Relaxed structures from a DFT study of an adlayer of CH on Si/Ti-terminated C54-TiSi2(131) (axes a < b < c)

They can include metastable forms and reference structures, such as a clean host or a free molecule. Learned potentials proposed many of the starting structures, and made any amorphous part.

A slab (C6H6Si48Ti24), relaxed in rev-vdW-DF2 with the first 36 atoms held:
84
Lattice="11.2998 0 0 -0.3276 9.7828 0 0 0 22.5" pbc="T T F"
Ti 2.534 0.134 6.02
Si -0.004 1.211 6
Si 8.731 2.317 6.04
Ti 6.192 3.394 6.02
Si 3.653 4.472 6
Si 1.088 5.578 6.04
Ti 9.849 6.655 6.02
Si 7.311 7.733 6
Si 4.746 8.839 6.04
Si 6.667 0.95 6.576
Si 4.103 2.057 6.615
Ti 1.564 3.134 6.596
Si 10.325 4.211 6.576
Si 7.76 5.317 6.615
Ti 5.221 6.395 6.596
Si 2.682 7.472 6.576
Si 0.117 8.578 6.615
Ti 8.879 9.656 6.596
Si 4.083 0.167 8.302
Si 1.518 1.274 8.342
Ti 10.279 2.351 8.322
Si 7.74 3.428 8.302
Si 5.175 4.535 8.342
Ti 2.636 5.612 8.322
Si 0.098 6.689 8.302
Si 8.832 7.796 8.342
Ti 6.294 8.873 8.322
Si 8.189 1.013 8.918
Ti 5.651 2.09 8.898
Si 3.112 3.168 8.878
Si 0.547 4.274 8.918
Ti 9.308 5.351 8.898
Si 6.769 6.428 8.878
Si 4.204 7.535 8.918
Ti 1.666 8.612 8.898
Si 10.427 9.69 8.878
Si 5.618 0.226 10.613
Si 0.517 2.398 10.626
Ti 6.726 4.577 10.646
Si 4.163 5.659 10.595
Si 1.59 6.769 10.641
Si 7.807 8.897 10.624
Ti 3.048 1.327 10.673
Si 9.268 3.506 10.662
Ti 10.34 7.838 10.652
Ti 9.708 1.044 11.242
Si 7.234 2.124 11.18
Si 4.638 3.255 11.158
Si 10.868 5.405 11.226
Si 8.256 6.511 11.226
Si 3.214 8.672 11.177
Si 0.611 9.777 11.198
Ti 2.079 4.313 11.285
Ti 5.7 7.572 11.296
Si 4.624 1.282 12.804
Si 8.279 4.55 12.827
Si 0.577 7.825 12.804
Ti 3.157 6.852 12.933
Si 9.478 8.903 12.926
Ti 7.175 0.285 12.962
Si 2.353 2.494 12.982
Ti 10.894 3.528 12.979
Si 5.751 5.621 12.984
Ti 6.188 3.105 13.483
Si 3.717 4.478 13.531
Ti 2.147 9.697 13.523
Si 10.913 1.026 13.6
Si 8.812 2.238 13.644
Si 1.175 5.508 13.575
Ti 9.854 6.401 13.584
Si 6.781 7.546 13.732
Si 4.727 8.805 13.693
C 4.057 2.718 14.146
C 1.221 1.655 14.187
C 8.459 8.079 14.241
C 7.313 1.675 14.535
C 3.203 8.236 14.544
C 11.027 4.971 14.55
H 3.954 2.445 15.208
H 1.313 1.917 15.252
H 8.6 8.431 15.273
H 7.275 1.523 15.624
H 10.979 4.815 15.638
H 3.119 7.985 15.611

A slab (C6H6Si48Ti24), relaxed in rev-vdW-DF2 with the first 36 atoms held:
84
Lattice="11.2998 0 0 -0.3276 9.7828 0 0 0 22.5" pbc="T T F"
Ti 2.534 0.134 6.02
Si -0.004 1.211 6
Si 8.731 2.317 6.04
Ti 6.192 3.394 6.02
Si 3.653 4.472 6
Si 1.088 5.578 6.04
Ti 9.849 6.655 6.02
Si 7.311 7.733 6
Si 4.746 8.839 6.04
Si 6.667 0.95 6.576
Si 4.103 2.057 6.615
Ti 1.564 3.134 6.596
Si 10.325 4.211 6.576
Si 7.76 5.317 6.615
Ti 5.221 6.395 6.596
Si 2.682 7.472 6.576
Si 0.117 8.578 6.615
Ti 8.879 9.656 6.596
Si 4.083 0.167 8.302
Si 1.518 1.274 8.342
Ti 10.279 2.351 8.322
Si 7.74 3.428 8.302
Si 5.175 4.535 8.342
Ti 2.636 5.612 8.322
Si 0.098 6.689 8.302
Si 8.832 7.796 8.342
Ti 6.294 8.873 8.322
Si 8.189 1.013 8.918
Ti 5.651 2.09 8.898
Si 3.112 3.168 8.878
Si 0.547 4.274 8.918
Ti 9.308 5.351 8.898
Si 6.769 6.428 8.878
Si 4.204 7.535 8.918
Ti 1.666 8.612 8.898
Si 10.427 9.69 8.878
Si 7.769 8.919 10.547
Si 5.6 0.236 10.624
Si 0.523 2.384 10.617
Ti 6.73 4.569 10.627
Si 4.187 5.667 10.622
Si 1.615 6.74 10.598
Ti 10.345 7.812 10.638
Ti 3.047 1.333 10.699
Si 9.278 3.482 10.659
Si 3.202 8.662 11.127
Si 7.249 2.134 11.221
Si 4.645 3.252 11.16
Si 8.257 6.494 11.164
Si 0.614 9.765 11.236
Ti 9.717 1 11.273
Ti 2.088 4.33 11.289
Si 10.876 5.385 11.253
Ti 5.701 7.6 11.348
Si 8.271 4.583 12.802
Si 9.069 8.736 12.807
Si 4.635 1.304 12.857
Ti 3.145 6.843 12.873
Si 0.673 7.793 12.881
Ti 7.106 0.297 12.995
Si 2.347 2.527 12.998
Ti 10.915 3.471 13.022
Si 5.785 5.686 12.957
Si 11.12 0.655 13.369
Ti 2.156 9.778 13.407
Ti 6.187 3.144 13.48
Si 8.822 2.215 13.598
Si 3.764 4.538 13.584
Si 1.205 5.472 13.596
Ti 9.903 6.463 13.563
Si 4.633 8.743 13.748
Si 7.238 7.481 13.793
C 1.141 1.673 14.122
C 10.66 8.635 14.11
C 4.019 2.761 14.166
C 11.021 4.938 14.525
C 7.335 1.787 14.555
C 6.219 8.735 14.706
H 1.192 1.853 15.207
H 3.923 2.486 15.228
H 10.67 8.575 15.212
H 7.295 1.645 15.645
H 10.889 4.848 15.614
H 6.369 9.052 15.743

A slab (C8H8Si48Ti24), relaxed in rev-vdW-DF2 with the first 36 atoms held:
88
Lattice="11.2998 0 0 -0.3276 9.7828 0 0 0 22.5" pbc="T T F"
Ti 2.534 0.134 6.02
Si -0.004 1.211 6
Si 8.731 2.317 6.04
Ti 6.192 3.394 6.02
Si 3.653 4.472 6
Si 1.088 5.578 6.04
Ti 9.849 6.655 6.02
Si 7.311 7.733 6
Si 4.746 8.839 6.04
Si 6.667 0.95 6.576
Si 4.103 2.057 6.615
Ti 1.564 3.134 6.596
Si 10.325 4.211 6.576
Si 7.76 5.317 6.615
Ti 5.221 6.395 6.596
Si 2.682 7.472 6.576
Si 0.117 8.578 6.615
Ti 8.879 9.656 6.596
Si 4.083 0.167 8.302
Si 1.518 1.274 8.342
Ti 10.279 2.351 8.322
Si 7.74 3.428 8.302
Si 5.175 4.535 8.342
Ti 2.636 5.612 8.322
Si 0.098 6.689 8.302
Si 8.832 7.796 8.342
Ti 6.294 8.873 8.322
Si 8.189 1.013 8.918
Ti 5.651 2.09 8.898
Si 3.112 3.168 8.878
Si 0.547 4.274 8.918
Ti 9.308 5.351 8.898
Si 6.769 6.428 8.878
Si 4.204 7.535 8.918
Ti 1.666 8.612 8.898
Si 10.427 9.69 8.878
Si 7.76 8.918 10.538
Si 5.595 0.241 10.626
Si 0.526 2.387 10.626
Si 9.3 3.461 10.609
Ti 6.738 4.568 10.647
Si 4.186 5.67 10.617
Si 1.624 6.729 10.587
Ti 10.354 7.811 10.608
Ti 3.043 1.328 10.686
Si 4.636 3.248 11.146
Si 8.272 6.494 11.137
Si 7.24 2.132 11.189
Si 10.879 5.389 11.245
Si 3.203 8.666 11.163
Si 0.605 9.764 11.22
Ti 9.702 1.014 11.303
Ti 2.092 4.316 11.316
Ti 5.694 7.601 11.378
Si 4.582 1.278 12.846
Si 8.309 4.549 12.787
Si 0.609 7.798 12.77
Si 9.114 8.749 12.773
Si 5.843 5.648 12.931
Ti 3.117 6.858 12.944
Ti 7.113 0.352 12.99
Si 2.355 2.522 13.047
Ti 10.898 3.493 13.001
Si 11.102 0.684 13.397
Ti 6.175 3.101 13.455
Ti 2.151 9.688 13.511
Si 3.792 4.543 13.596
Si 1.144 5.479 13.596
Ti 9.847 6.461 13.57
Si 8.836 2.235 13.653
Si 7.204 7.568 13.677
Si 4.739 8.704 13.799
C 10.665 8.619 14.087
C 1.173 1.629 14.16
C 4.027 2.771 14.169
C 7.672 5.785 14.181
C 10.954 4.95 14.54
C 7.332 1.821 14.588
C 3.114 8.215 14.556
C 6.309 8.75 14.736
H 1.197 1.817 15.244
H 3.964 2.477 15.229
H 7.577 5.484 15.236
H 10.681 8.515 15.186
H 10.861 4.809 15.627
H 3.046 8.009 15.634
H 7.306 1.627 15.669
H 6.476 9.028 15.781

A slab (C8H8Si48Ti24), relaxed in rev-vdW-DF2 with the first 36 atoms held:
88
Lattice="11.2998 0 0 -0.3276 9.7828 0 0 0 22.5" pbc="T T F"
Ti 2.534 0.134 6.02
Si -0.004 1.211 6
Si 8.731 2.317 6.04
Ti 6.192 3.394 6.02
Si 3.653 4.472 6
Si 1.088 5.578 6.04
Ti 9.849 6.655 6.02
Si 7.311 7.733 6
Si 4.746 8.839 6.04
Si 6.667 0.95 6.576
Si 4.103 2.057 6.615
Ti 1.564 3.134 6.596
Si 10.325 4.211 6.576
Si 7.76 5.317 6.615
Ti 5.221 6.395 6.596
Si 2.682 7.472 6.576
Si 0.117 8.578 6.615
Ti 8.879 9.656 6.596
Si 4.083 0.167 8.302
Si 1.518 1.274 8.342
Ti 10.279 2.351 8.322
Si 7.74 3.428 8.302
Si 5.175 4.535 8.342
Ti 2.636 5.612 8.322
Si 0.098 6.689 8.302
Si 8.832 7.796 8.342
Ti 6.294 8.873 8.322
Si 8.189 1.013 8.918
Ti 5.651 2.09 8.898
Si 3.112 3.168 8.878
Si 0.547 4.274 8.918
Ti 9.308 5.351 8.898
Si 6.769 6.428 8.878
Si 4.204 7.535 8.918
Ti 1.666 8.612 8.898
Si 10.427 9.69 8.878
Si 0.467 2.383 10.528
Si 5.587 0.221 10.601
Ti 3.043 1.286 10.633
Si 9.27 3.49 10.613
Si 4.186 5.655 10.622
Si 1.645 6.729 10.629
Ti 10.389 7.823 10.636
Si 7.834 8.918 10.575
Ti 6.698 4.597 10.692
Si 7.184 2.154 11.122
Si 8.312 6.488 11.145
Si 4.593 3.25 11.234
Si 10.901 5.383 11.226
Si 3.209 8.628 11.237
Si 0.642 9.732 11.153
Ti 2.063 4.27 11.29
Ti 9.677 1.073 11.365
Ti 5.754 7.612 11.359
Si 1.742 2.224 12.793
Si 8.295 4.519 12.838
Si 9.292 8.832 12.765
Ti 7.097 0.329 12.87
Si 4.664 1.277 12.857
Si 0.574 7.877 12.901
Ti 10.765 3.535 12.996
Si 5.979 5.767 12.999
Ti 3.25 6.723 13.001
Ti 6.149 3.259 13.41
Si 3.472 3.896 13.361
Ti 9.807 6.362 13.494
Si 1.145 5.516 13.611
Ti 2.259 9.733 13.584
Si 11.052 0.939 13.719
Si 8.587 2.223 13.734
Si 7.389 7.678 13.727
Si 4.848 8.669 13.753
C 3.316 2.086 14.099
C 4.776 4.916 14.131
C 7.699 5.86 14.177
C 0.351 9.193 14.338
C 3.244 8.142 14.51
C 10.977 5.007 14.558
C 10.128 2.143 14.737
C 6.424 8.866 14.705
H 3.339 2.033 15.202
H 4.829 5.103 15.214
H 7.573 5.576 15.234
H 0.121 8.834 15.351
H 10.919 4.84 15.642
H 3.103 8.031 15.596
H 6.553 9.192 15.741
H 10.303 2.46 15.77

A slab (C8H8Si48Ti24), relaxed in rev-vdW-DF2 with the first 36 atoms held:
88
Lattice="11.2998 0 0 -0.3276 9.7828 0 0 0 22.5" pbc="T T F"
Ti 2.534 0.134 6.02
Si -0.004 1.211 6
Si 8.731 2.317 6.04
Ti 6.192 3.394 6.02
Si 3.653 4.472 6
Si 1.088 5.578 6.04
Ti 9.849 6.655 6.02
Si 7.311 7.733 6
Si 4.746 8.839 6.04
Si 6.667 0.95 6.576
Si 4.103 2.057 6.615
Ti 1.564 3.134 6.596
Si 10.325 4.211 6.576
Si 7.76 5.317 6.615
Ti 5.221 6.395 6.596
Si 2.682 7.472 6.576
Si 0.117 8.578 6.615
Ti 8.879 9.656 6.596
Si 4.083 0.167 8.302
Si 1.518 1.274 8.342
Ti 10.279 2.351 8.322
Si 7.74 3.428 8.302
Si 5.175 4.535 8.342
Ti 2.636 5.612 8.322
Si 0.098 6.689 8.302
Si 8.832 7.796 8.342
Ti 6.294 8.873 8.322
Si 8.189 1.013 8.918
Ti 5.651 2.09 8.898
Si 3.112 3.168 8.878
Si 0.547 4.274 8.918
Ti 9.308 5.351 8.898
Si 6.769 6.428 8.878
Si 4.204 7.535 8.918
Ti 1.666 8.612 8.898
Si 10.427 9.69 8.878
Si 0.457 2.4 10.527
Si 5.628 0.211 10.589
Ti 3.059 1.291 10.614
Si 4.171 5.635 10.604
Si 1.641 6.733 10.616
Si 7.842 8.915 10.644
Si 9.232 3.522 10.666
Ti 6.701 4.582 10.665
Ti 10.374 7.838 10.66
Si 0.648 9.752 11.121
Si 7.19 2.137 11.176
Si 4.601 3.249 11.229
Si 10.882 5.413 11.215
Si 8.267 6.517 11.195
Si 3.238 8.641 11.217
Ti 2.056 4.281 11.307
Ti 5.73 7.575 11.258
Ti 9.694 1.085 11.355
Si 1.801 2.23 12.749
Si 4.649 1.268 12.789
Si 8.263 4.558 12.82
Si 0.642 7.818 12.803
Ti 7.149 0.294 12.948
Si 9.58 8.959 12.898
Ti 10.783 3.584 12.988
Si 5.904 5.714 12.959
Ti 3.241 6.724 12.976
Si 3.484 3.873 13.377
Ti 6.19 3.201 13.521
Ti 9.837 6.423 13.546
Si 1.146 5.534 13.639
Si 4.761 8.728 13.618
Ti 2.224 9.736 13.555
Si 11.202 1.052 13.675
Si 8.73 2.174 13.733
Si 6.865 7.622 13.757
C 3.348 2.042 14.082
C 4.755 4.905 14.164
C 8.55 8.159 14.214
C 0.208 9.119 14.194
C 7.12 1.679 14.531
C 3.245 8.151 14.503
C 10.97 5.073 14.588
C 10.279 2.219 14.72
H 3.368 1.979 15.185
H 4.8 5.164 15.229
H 8.706 8.508 15.246
H 0.018 8.798 15.231
H 7.07 1.472 15.611
H 3.151 8.001 15.588
H 10.902 4.846 15.661
H 10.413 2.496 15.77

A slab (C8H8Si48Ti24), relaxed in rev-vdW-DF2 with the first 36 atoms held:
88
Lattice="11.2998 0 0 -0.3276 9.7828 0 0 0 22.5" pbc="T T F"
Ti 2.534 0.134 6.02
Si -0.004 1.211 6
Si 8.731 2.317 6.04
Ti 6.192 3.394 6.02
Si 3.653 4.472 6
Si 1.088 5.578 6.04
Ti 9.849 6.655 6.02
Si 7.311 7.733 6
Si 4.746 8.839 6.04
Si 6.667 0.95 6.576
Si 4.103 2.057 6.615
Ti 1.564 3.134 6.596
Si 10.325 4.211 6.576
Si 7.76 5.317 6.615
Ti 5.221 6.395 6.596
Si 2.682 7.472 6.576
Si 0.117 8.578 6.615
Ti 8.879 9.656 6.596
Si 4.083 0.167 8.302
Si 1.518 1.274 8.342
Ti 10.279 2.351 8.322
Si 7.74 3.428 8.302
Si 5.175 4.535 8.342
Ti 2.636 5.612 8.322
Si 0.098 6.689 8.302
Si 8.832 7.796 8.342
Ti 6.294 8.873 8.322
Si 8.189 1.013 8.918
Ti 5.651 2.09 8.898
Si 3.112 3.168 8.878
Si 0.547 4.274 8.918
Ti 9.308 5.351 8.898
Si 6.769 6.428 8.878
Si 4.204 7.535 8.918
Ti 1.666 8.612 8.898
Si 10.427 9.69 8.878
Si 7.782 8.905 10.528
Si 5.612 0.229 10.613
Si 0.529 2.395 10.623
Si 9.288 3.468 10.629
Ti 6.731 4.562 10.636
Si 4.176 5.657 10.574
Si 1.601 6.742 10.602
Ti 10.358 7.808 10.633
Ti 3.04 1.336 10.692
Si 4.655 3.227 11.146
Si 3.2 8.676 11.122
Si 7.243 2.123 11.226
Si 10.851 5.368 11.239
Si 8.285 6.471 11.155
Si 0.608 9.772 11.233
Ti 9.705 1.01 11.29
Ti 2.097 4.351 11.361
Ti 5.691 7.595 11.364
Si 4.637 1.259 12.84
Si 5.632 5.572 12.763
Si 9.057 8.745 12.793
Si 8.217 4.617 12.9
Ti 3.111 6.849 12.87
Si 0.679 7.798 12.856
Ti 7.108 0.276 12.996
Si 2.321 2.506 13
Ti 10.891 3.463 13.001
Si 11.116 0.635 13.36
Ti 2.164 9.78 13.409
Ti 6.15 3.101 13.494
Si 8.788 2.255 13.611
Ti 9.901 6.473 13.585
Si 3.73 4.417 13.727
Si 7.067 7.46 13.719
Si 4.601 8.745 13.732
Si 1.189 5.407 13.753
C 1.12 1.654 14.131
C 10.631 8.608 14.098
C 4.044 2.6 14.179
C 7.99 5.931 14.337
C 10.886 4.881 14.511
C 7.32 1.747 14.558
C 2.765 5.605 14.704
C 6.143 8.665 14.735
H 1.173 1.839 15.214
H 3.918 2.317 15.236
H 10.655 8.554 15.201
H 7.764 5.572 15.352
H 7.264 1.579 15.643
H 10.745 4.774 15.598
H 2.896 5.932 15.741
H 6.316 8.982 15.768

A slab (C10H10Si48Ti24), relaxed in rev-vdW-DF2 with the first 36 atoms held:
92
Lattice="11.2998 0 0 -0.3276 9.7828 0 0 0 22.5" pbc="T T F"
Ti 2.534 0.134 6.02
Si -0.004 1.211 6
Si 8.731 2.317 6.04
Ti 6.192 3.394 6.02
Si 3.653 4.472 6
Si 1.088 5.578 6.04
Ti 9.849 6.655 6.02
Si 7.311 7.733 6
Si 4.746 8.839 6.04
Si 6.667 0.95 6.576
Si 4.103 2.057 6.615
Ti 1.564 3.134 6.596
Si 10.325 4.211 6.576
Si 7.76 5.317 6.615
Ti 5.221 6.395 6.596
Si 2.682 7.472 6.576
Si 0.117 8.578 6.615
Ti 8.879 9.656 6.596
Si 4.083 0.167 8.302
Si 1.518 1.274 8.342
Ti 10.279 2.351 8.322
Si 7.74 3.428 8.302
Si 5.175 4.535 8.342
Ti 2.636 5.612 8.322
Si 0.098 6.689 8.302
Si 8.832 7.796 8.342
Ti 6.294 8.873 8.322
Si 8.189 1.013 8.918
Ti 5.651 2.09 8.898
Si 3.112 3.168 8.878
Si 0.547 4.274 8.918
Ti 9.308 5.351 8.898
Si 6.769 6.428 8.878
Si 4.204 7.535 8.918
Ti 1.666 8.612 8.898
Si 10.427 9.69 8.878
Si 0.469 2.396 10.508
Si 5.614 0.205 10.603
Ti 3.061 1.291 10.606
Si 9.261 3.484 10.592
Si 4.189 5.644 10.606
Si 1.628 6.732 10.602
Ti 10.376 7.832 10.635
Ti 6.701 4.557 10.662
Si 7.832 8.929 10.681
Si 0.653 9.75 11.106
Si 7.197 2.087 11.211
Si 4.601 3.233 11.226
Si 10.875 5.414 11.205
Si 8.274 6.509 11.174
Si 3.216 8.638 11.198
Ti 9.711 1.092 11.324
Ti 2.055 4.289 11.285
Ti 5.728 7.596 11.386
Si 1.783 2.258 12.715
Si 4.593 1.296 12.838
Si 8.27 4.475 12.769
Si 0.663 7.812 12.776
Si 5.895 5.693 12.939
Ti 3.172 6.714 12.937
Si 9.735 8.972 12.876
Ti 10.764 3.586 12.952
Ti 7.131 0.226 13.072
Si 3.382 3.929 13.417
Ti 6.195 3.188 13.529
Ti 2.189 9.774 13.491
Si 1.099 5.513 13.631
Ti 9.682 6.379 13.598
Si 11.23 1.098 13.656
Si 8.749 2.152 13.713
Si 4.628 8.674 13.703
Si 7.115 7.52 13.959
C 3.256 2.1 14.088
C 4.753 4.857 14.132
C 0.205 9.144 14.127
C 7.558 5.652 14.173
C 8.731 8.312 14.201
C 2.987 8.131 14.44
C 7.161 1.742 14.575
C 10.905 5.057 14.564
C 10.289 2.224 14.711
C 6.009 8.647 14.849
H 3.248 2.002 15.187
H 4.83 5.109 15.199
H 7.465 5.254 15.199
H -0.012 8.811 15.152
H 8.851 8.763 15.197
H 2.873 7.979 15.524
H 10.854 4.86 15.644
H 7.148 1.547 15.657
H 10.416 2.516 15.757
H 6.096 9.024 15.872

A slab (C10H10Si48Ti24), relaxed in rev-vdW-DF2 with the first 36 atoms held:
92
Lattice="11.2998 0 0 -0.3276 9.7828 0 0 0 22.5" pbc="T T F"
Ti 2.534 0.134 6.02
Si -0.004 1.211 6
Si 8.731 2.317 6.04
Ti 6.192 3.394 6.02
Si 3.653 4.472 6
Si 1.088 5.578 6.04
Ti 9.849 6.655 6.02
Si 7.311 7.733 6
Si 4.746 8.839 6.04
Si 6.667 0.95 6.576
Si 4.103 2.057 6.615
Ti 1.564 3.134 6.596
Si 10.325 4.211 6.576
Si 7.76 5.317 6.615
Ti 5.221 6.395 6.596
Si 2.682 7.472 6.576
Si 0.117 8.578 6.615
Ti 8.879 9.656 6.596
Si 4.083 0.167 8.302
Si 1.518 1.274 8.342
Ti 10.279 2.351 8.322
Si 7.74 3.428 8.302
Si 5.175 4.535 8.342
Ti 2.636 5.612 8.322
Si 0.098 6.689 8.302
Si 8.832 7.796 8.342
Ti 6.294 8.873 8.322
Si 8.189 1.013 8.918
Ti 5.651 2.09 8.898
Si 3.112 3.168 8.878
Si 0.547 4.274 8.918
Ti 9.308 5.351 8.898
Si 6.769 6.428 8.878
Si 4.204 7.535 8.918
Ti 1.666 8.612 8.898
Si 10.427 9.69 8.878
Si 7.795 8.919 10.546
Si 5.598 0.227 10.595
Si 9.292 3.465 10.609
Ti 6.724 4.576 10.642
Si 4.179 5.672 10.605
Si 1.61 6.735 10.599
Ti 10.358 7.807 10.627
Ti 3.038 1.313 10.654
Si 0.519 2.387 10.667
Si 4.635 3.235 11.11
Si 8.28 6.49 11.139
Si 7.212 2.134 11.155
Si 10.861 5.354 11.245
Si 3.209 8.653 11.153
Si 0.599 9.755 11.216
Ti 5.709 7.597 11.341
Ti 9.692 1.041 11.354
Ti 2.098 4.337 11.351
Si 4.6 1.249 12.778
Si 8.267 4.54 12.797
Si 0.597 7.793 12.8
Si 9.193 8.795 12.813
Ti 7.088 0.306 12.916
Si 5.818 5.66 12.907
Ti 3.096 6.868 12.947
Si 2.381 2.474 12.989
Ti 10.833 3.444 13.052
Ti 6.127 3.136 13.437
Ti 2.188 9.643 13.503
Si 3.755 4.44 13.638
Ti 9.828 6.436 13.57
Si 7.233 7.584 13.643
Si 8.618 2.203 13.687
Si 1.167 5.348 13.742
Si 10.989 0.792 13.81
Si 4.763 8.687 13.758
C 4.079 2.637 14.103
C 10.678 8.606 14.138
C 1.366 1.514 14.162
C 7.652 5.809 14.164
C 7.017 1.769 14.54
C 10.848 4.977 14.554
C 3.17 8.265 14.569
C 10.055 2.059 14.749
C 2.72 5.482 14.707
C 6.322 8.741 14.703
H 1.44 1.835 15.214
H 3.956 2.347 15.157
H 7.542 5.529 15.222
H 10.662 8.378 15.219
H 7.106 1.473 15.592
H 10.786 4.764 15.632
H 3.144 8.049 15.646
H 6.479 9.034 15.745
H 10.213 2.386 15.782
H 2.847 5.776 15.752

A slab (C10H10Si48Ti24), relaxed in rev-vdW-DF2 with the first 36 atoms held:
92
Lattice="11.2998 0 0 -0.3276 9.7828 0 0 0 22.5" pbc="T T F"
Ti 2.534 0.134 6.02
Si -0.004 1.211 6
Si 8.731 2.317 6.04
Ti 6.192 3.394 6.02
Si 3.653 4.472 6
Si 1.088 5.578 6.04
Ti 9.849 6.655 6.02
Si 7.311 7.733 6
Si 4.746 8.839 6.04
Si 6.667 0.95 6.576
Si 4.103 2.057 6.615
Ti 1.564 3.134 6.596
Si 10.325 4.211 6.576
Si 7.76 5.317 6.615
Ti 5.221 6.395 6.596
Si 2.682 7.472 6.576
Si 0.117 8.578 6.615
Ti 8.879 9.656 6.596
Si 4.083 0.167 8.302
Si 1.518 1.274 8.342
Ti 10.279 2.351 8.322
Si 7.74 3.428 8.302
Si 5.175 4.535 8.342
Ti 2.636 5.612 8.322
Si 0.098 6.689 8.302
Si 8.832 7.796 8.342
Ti 6.294 8.873 8.322
Si 8.189 1.013 8.918
Ti 5.651 2.09 8.898
Si 3.112 3.168 8.878
Si 0.547 4.274 8.918
Ti 9.308 5.351 8.898
Si 6.769 6.428 8.878
Si 4.204 7.535 8.918
Ti 1.666 8.612 8.898
Si 10.427 9.69 8.878
Si 7.796 8.915 10.539
Si 5.6 0.226 10.597
Ti 3.043 1.314 10.646
Si 9.28 3.472 10.632
Ti 6.73 4.574 10.645
Si 4.175 5.666 10.585
Si 1.607 6.733 10.599
Ti 10.358 7.806 10.625
Si 0.516 2.388 10.659
Si 4.641 3.236 11.108
Si 8.285 6.485 11.145
Si 7.216 2.127 11.166
Si 10.858 5.343 11.237
Si 3.206 8.656 11.155
Si 0.597 9.764 11.21
Ti 9.694 1.036 11.342
Ti 2.099 4.336 11.339
Ti 5.707 7.596 11.34
Si 4.604 1.25 12.775
Si 5.666 5.629 12.802
Si 0.607 7.822 12.783
Si 9.16 8.781 12.799
Ti 7.096 0.278 12.93
Si 8.223 4.585 12.88
Ti 3.081 6.87 12.948
Si 2.366 2.467 12.96
Ti 10.848 3.416 13.056
Ti 6.114 3.142 13.443
Ti 2.189 9.665 13.5
Ti 9.876 6.448 13.588
Si 8.604 2.217 13.684
Si 3.715 4.418 13.657
Si 1.174 5.343 13.723
Si 7.175 7.508 13.664
Si 4.741 8.701 13.75
Si 10.961 0.774 13.795
C 1.328 1.531 14.133
C 4.066 2.622 14.108
C 10.659 8.591 14.127
C 7.925 5.904 14.29
C 7.002 1.75 14.53
C 10.87 4.938 14.534
C 3.151 8.271 14.567
C 2.709 5.49 14.711
C 6.296 8.716 14.703
C 10.035 2.033 14.751
H 1.412 1.85 15.186
H 3.932 2.325 15.159
H 10.653 8.373 15.211
H 7.709 5.581 15.318
H 7.084 1.461 15.585
H 10.793 4.761 15.618
H 3.137 8.045 15.642
H 6.446 9.001 15.748
H 10.209 2.367 15.779
H 2.821 5.776 15.76

A slab (C10H10Si48Ti24), relaxed in rev-vdW-DF2 with the first 36 atoms held:
92
Lattice="11.2998 0 0 -0.3276 9.7828 0 0 0 22.5" pbc="T T F"
Ti 2.534 0.134 6.02
Si -0.004 1.211 6
Si 8.731 2.317 6.04
Ti 6.192 3.394 6.02
Si 3.653 4.472 6
Si 1.088 5.578 6.04
Ti 9.849 6.655 6.02
Si 7.311 7.733 6
Si 4.746 8.839 6.04
Si 6.667 0.95 6.576
Si 4.103 2.057 6.615
Ti 1.564 3.134 6.596
Si 10.325 4.211 6.576
Si 7.76 5.317 6.615
Ti 5.221 6.395 6.596
Si 2.682 7.472 6.576
Si 0.117 8.578 6.615
Ti 8.879 9.656 6.596
Si 4.083 0.167 8.302
Si 1.518 1.274 8.342
Ti 10.279 2.351 8.322
Si 7.74 3.428 8.302
Si 5.175 4.535 8.342
Ti 2.636 5.612 8.322
Si 0.098 6.689 8.302
Si 8.832 7.796 8.342
Ti 6.294 8.873 8.322
Si 8.189 1.013 8.918
Ti 5.651 2.09 8.898
Si 3.112 3.168 8.878
Si 0.547 4.274 8.918
Ti 9.308 5.351 8.898
Si 6.769 6.428 8.878
Si 4.204 7.535 8.918
Ti 1.666 8.612 8.898
Si 10.427 9.69 8.878
Si 5.614 0.226 10.632
Si 0.53 2.407 10.635
Si 9.263 3.458 10.592
Ti 6.723 4.542 10.626
Si 4.143 5.683 10.554
Si 1.615 6.753 10.593
Ti 10.358 7.796 10.61
Si 7.804 8.892 10.639
Ti 3.058 1.337 10.677
Si 4.641 3.243 11.106
Si 10.855 5.358 11.168
Si 8.248 6.488 11.206
Si 3.207 8.683 11.163
Si 0.618 9.776 11.165
Ti 9.724 1.033 11.286
Si 7.226 2.094 11.266
Ti 2.078 4.358 11.32
Ti 5.69 7.586 11.368
Si 0.599 7.745 12.749
Si 4.613 1.292 12.829
Si 8.28 4.549 12.808
Si 5.576 5.54 12.772
Si 9.528 8.846 12.827
Ti 3.111 6.87 12.918
Si 2.416 2.546 12.968
Ti 10.822 3.535 12.972
Ti 7.173 0.159 13.067
Si 11.091 0.992 13.485
Ti 9.889 6.371 13.518
Ti 1.94 9.728 13.519
Si 8.795 2.157 13.582
Ti 6.215 3.186 13.582
Si 3.665 4.441 13.676
Si 1.131 5.41 13.715
Si 4.564 8.795 13.74
Si 6.909 7.28 13.859
C 1.182 1.96 14.14
C 7.02 5.278 14.148
C 8.582 7.966 14.11
C -0.108 9.025 14.079
C 4.155 2.667 14.159
C 2.944 8.318 14.508
C 7.318 1.698 14.555
C 10.838 4.911 14.553
C 2.651 5.514 14.717
C 6.006 8.575 14.787
H 8.722 8.361 15.13
H -0.23 8.716 15.128
H 1.262 2.146 15.22
H 3.971 2.366 15.202
H 7.002 5.06 15.232
H 7.253 1.56 15.644
H 10.837 4.69 15.631
H 2.94 8.098 15.584
H 2.778 5.837 15.753
H 6.196 8.915 15.811
